Relaxed surfaces of MgTi3O6 (R-3)

Miller indices refer to the conventional cell with roughly a = 5.2 Å, c = 14.0 Å. A slab's termination, or an adsorbate's site, needn't be the most stable one. Unless it was free, the lattice is the bulk crystal's, which may come from another functional.

A (2-1-16) slab with H added as an adsorbate (1 H, 10 Mg, 60 O and 30 Ti atoms, net moment 3 μB), relaxed in r2SCAN+U with the first 34 atoms held:
101
Lattice="9.0499 0 0 -3.0166 13.9145 0 0 0 22.1397" pbc="T T F"
O -0.193 4.58 6.018
O 2.822 11.538 6.02
O 6.061 4.671 6.099
O 0.026 11.636 6.098
O 3.146 0.304 6.201
O 2.993 4.132 6.215
Ti 1.494 5.474 6.155
O 6.157 7.252 6.201
O 6.001 11.076 6.223
Ti 4.512 12.425 6.156
Ti 3.065 2.163 6.53
Mg 4.559 5.977 6.467
O 2.809 6.896 6.525
Ti 6.079 9.109 6.537
Mg -1.466 12.949 6.474
O 5.828 13.849 6.52
O 6.07 0.094 6.632
Ti 7.599 5.904 6.559
O 0.034 7.05 6.635
Ti 1.568 12.864 6.56
Ti 6.036 3.672 7.659
Ti 0.002 10.631 7.656
Ti 7.538 0.359 7.944
O 7.565 2.392 7.938
O 1.571 2.458 7.856
O 4.395 2.539 7.894
Ti 1.503 7.314 7.949
O 1.529 9.349 7.944
O 4.584 9.414 7.86
O -1.634 9.493 7.893
Mg -0.01 3.817 8.01
Mg 3.006 10.776 8.015
O 1.435 5.28 8.166
O 4.451 12.242 8.167
O 7.465 5.19 8.254
O 1.429 12.144 8.254
Ti 3.001 4.092 8.386
O 4.652 5.198 8.366
Ti 6.02 11.05 8.387
O -1.385 12.149 8.361
O -0.102 0.644 9.538
O 6.178 0.686 9.549
Ti 1.487 1.68 9.569
O 0.15 7.641 9.576
O 2.935 7.602 9.551
Ti 4.511 8.642 9.578
O 2.95 0.525 9.701
O 5.986 7.482 9.74
Mg 4.499 1.952 9.805
Ti 6.017 5.409 9.759
Mg -1.516 8.921 9.819
Ti -0.033 12.375 9.777
O 6.075 3.364 9.916
O 0.05 10.32 9.925
Ti 7.534 2.189 9.96
Ti 1.503 9.146 9.964
O 0.102 3.202 10.071
O 2.797 3.193 10.093
O 3.137 10.151 10.087
O 5.825 10.156 10.109
O 7.346 5.696 11.247
Ti 0.005 6.732 11.243
Ti 2.98 13.701 11.209
O 1.291 12.644 11.264
O 4.657 5.688 11.366
O -1.36 12.727 11.358
Mg 9.04 0.033 11.505
O 1.576 5.572 11.452
O 4.563 12.507 11.45
Mg 3.034 7.022 11.569
O 1.493 1.459 11.708
Ti 1.467 3.528 11.666
O 4.552 8.399 11.723
Ti 4.487 10.479 11.683
O 4.531 1.348 11.763
O 7.466 1.407 11.754
O -1.457 8.332 11.817
O 1.481 8.354 11.756
Ti 2.952 0.241 11.934
Ti 6.057 7.228 11.936
Ti 6.002 1.77 13.007
O 2.997 3.825 12.998
Ti 4.447 4.94 13.047
Ti 0.07 8.721 13.048
O 0.2 3.969 13.135
Mg 7.506 4.911 13.13
O 5.906 10.865 13.135
Ti -1.502 11.788 13.119
O 3.136 10.915 13.156
Mg 1.465 11.949 13.172
O 2.993 13.684 13.329
O 5.916 3.643 13.404
O 0.026 6.728 13.352
Ti 4.447 12.245 13.414
Ti 1.536 5.392 13.454
O 6.029 6.317 13.48
O -0.017 10.575 13.466
O -0.039 13.31 13.52
O 3.227 6.279 13.611
O -2.906 13.433 13.562
H 0.452 0.226 14.112

A (2-1-16) slab with H added as an adsorbate (1 H, 10 Mg, 60 O and 30 Ti atoms, net moment 3 μB), relaxed in r2SCAN+U with the first 34 atoms held:
101
Lattice="9.0499 0 0 -3.0166 13.9145 0 0 0 22.1397" pbc="T T F"
O -0.193 4.58 6.018
O 2.822 11.538 6.02
O 6.061 4.671 6.099
O 0.026 11.636 6.098
O 3.146 0.304 6.201
O 2.993 4.132 6.215
Ti 1.494 5.474 6.155
O 6.157 7.252 6.201
O 6.001 11.076 6.223
Ti 4.512 12.425 6.156
Ti 3.065 2.163 6.53
Mg 4.559 5.977 6.467
O 2.809 6.896 6.525
Ti 6.079 9.109 6.537
Mg -1.466 12.949 6.474
O 5.828 13.849 6.52
O 6.07 0.094 6.632
Ti 7.599 5.904 6.559
O 0.034 7.05 6.635
Ti 1.568 12.864 6.56
Ti 6.036 3.672 7.659
Ti 0.002 10.631 7.656
Ti 7.538 0.359 7.944
O 7.565 2.392 7.938
O 1.571 2.458 7.856
O 4.395 2.539 7.894
Ti 1.503 7.314 7.949
O 1.529 9.349 7.944
O 4.584 9.414 7.86
O -1.634 9.493 7.893
Mg -0.01 3.817 8.01
Mg 3.006 10.776 8.015
O 1.435 5.28 8.166
O 4.451 12.242 8.167
O 7.465 5.191 8.254
O 1.429 12.151 8.26
Ti 2.999 4.088 8.394
O 4.65 5.194 8.368
Ti 6.018 11.049 8.395
O -1.376 12.153 8.381
O -0.092 0.626 9.533
O 2.919 7.592 9.548
O 6.197 0.672 9.555
Ti 1.482 1.669 9.561
O 0.146 7.637 9.574
Ti 4.505 8.623 9.568
O 2.979 0.539 9.696
O 5.98 7.473 9.719
Mg 4.525 1.963 9.809
Ti 6.019 5.403 9.759
Mg -1.523 8.914 9.809
Ti -0.013 12.367 9.792
O 6.09 3.362 9.912
O 0.048 10.32 9.928
Ti 7.544 2.177 9.958
Ti 1.504 9.141 9.96
O 0.111 3.194 10.057
O 2.795 3.19 10.102
O 3.123 10.147 10.075
O 5.805 10.143 10.101
O 7.341 5.698 11.25
Ti -0.005 6.734 11.242
Ti 3.019 13.716 11.24
O 1.297 12.647 11.32
O 4.653 5.68 11.366
O -1.39 12.592 11.417
O 1.566 5.58 11.457
O 4.593 12.521 11.489
Mg 0.002 0.04 11.557
Mg 3.02 7.02 11.568
O 1.466 1.434 11.669
Ti 1.452 3.522 11.67
O 4.532 8.385 11.688
Ti 4.458 10.478 11.69
Ti 3.007 0.298 11.833
O 4.649 1.379 11.759
O 7.507 1.407 11.76
O -1.472 8.326 11.791
O 1.463 8.372 11.77
Ti 6.038 7.228 11.926
Ti 6.063 1.809 13.03
O 2.992 3.832 13.006
Ti 0.022 8.732 13.033
O 5.986 10.744 13.021
O 0.196 3.982 13.127
Ti 4.441 4.943 13.051
Ti -1.631 11.82 13.065
Mg 7.512 4.955 13.15
O 3.224 10.938 13.156
Mg 1.487 11.848 13.154
O 5.927 3.681 13.429
O -0.002 6.732 13.353
O -0.115 10.605 13.429
O 3.054 13.733 13.398
Ti 1.529 5.407 13.46
O 6.014 6.348 13.481
Ti 4.54 12.39 13.49
O 3.219 6.288 13.611
O -2.785 13.201 13.675
O 0.041 13.239 13.704
H -0.08 13.754 14.504

A (2-1-16) slab (10 Mg, 60 O and 30 Ti atoms, net moment 2 μB), relaxed in r2SCAN+U with the first 34 atoms held:
100
Lattice="9.0499 0 0 -3.0166 13.9145 0 0 0 22.1397" pbc="T T F"
O -0.193 4.58 6.018
O 2.822 11.538 6.02
O 6.061 4.671 6.099
O 0.026 11.636 6.098
O 3.146 0.304 6.201
O 2.993 4.132 6.215
Ti 1.494 5.474 6.155
O 6.157 7.252 6.201
O 6.001 11.076 6.223
Ti 4.512 12.425 6.156
Ti 3.065 2.163 6.53
Mg 4.559 5.977 6.467
O 2.809 6.896 6.525
Ti 6.079 9.109 6.537
Mg -1.466 12.949 6.474
O 5.828 13.849 6.52
O 6.07 0.094 6.632
Ti 7.599 5.904 6.559
O 0.034 7.05 6.635
Ti 1.568 12.864 6.56
Ti 6.036 3.672 7.659
Ti 0.002 10.631 7.656
Ti 7.538 0.359 7.944
O 7.565 2.392 7.938
O 1.571 2.458 7.856
O 4.395 2.539 7.894
Ti 1.503 7.314 7.949
O 1.529 9.349 7.944
O 4.584 9.414 7.86
O -1.634 9.493 7.893
Mg -0.01 3.817 8.01
Mg 3.006 10.776 8.015
O 1.435 5.28 8.166
O 4.451 12.242 8.167
O 7.463 5.189 8.255
O 1.43 12.143 8.254
Ti 2.999 4.09 8.386
O 4.652 5.199 8.367
Ti 6.019 11.049 8.394
O -1.384 12.149 8.366
O 6.179 0.687 9.538
O -0.101 0.646 9.553
Ti 1.496 1.671 9.575
O 0.148 7.643 9.577
O 2.928 7.597 9.551
Ti 4.509 8.623 9.556
O 2.96 0.531 9.696
O 5.982 7.476 9.733
Mg 4.497 1.961 9.812
Ti 6.013 5.404 9.761
Mg -1.522 8.922 9.818
Ti -0.033 12.385 9.781
O 6.076 3.362 9.917
O 0.048 10.323 9.921
Ti 7.544 2.193 9.953
Ti 1.494 9.146 9.965
O 0.099 3.208 10.07
O 2.798 3.198 10.094
O 3.142 10.137 10.09
O 5.803 10.142 10.104
Ti -0.004 6.738 11.25
Ti 2.965 13.725 11.191
O 7.336 5.702 11.253
O 1.3 12.653 11.268
O 4.651 5.697 11.368
O 4.543 12.482 11.419
O -1.339 12.744 11.373
O 1.573 5.586 11.455
Mg 0.008 0.069 11.562
Mg 3.022 7.032 11.574
O 7.456 1.401 11.748
O 1.504 1.473 11.701
Ti 1.464 3.535 11.669
O 4.54 8.411 11.711
Ti 4.458 10.456 11.712
O 4.565 1.34 11.776
O -1.471 8.334 11.805
O 1.465 8.371 11.763
Ti 6.052 7.228 11.934
Ti 2.958 0.243 11.977
Ti 6.028 1.793 13.024
O 2.997 3.837 12.996
Ti 0.04 8.747 13.046
O 0.196 3.989 13.123
Mg 7.507 4.934 13.144
Ti 4.437 4.952 13.052
O 5.814 10.79 13.091
O 3.154 10.924 13.103
Ti -1.601 11.875 13.151
Mg 1.44 11.894 13.154
Ti 4.505 12.356 13.338
O 5.92 3.654 13.408
O 0.009 6.74 13.351
O -0.1 10.592 13.444
O 3.069 13.672 13.356
Ti 1.526 5.406 13.459
O 6.021 6.331 13.482
O 0.018 13.321 13.539
O 6.094 13.277 13.546
O 3.221 6.292 13.61
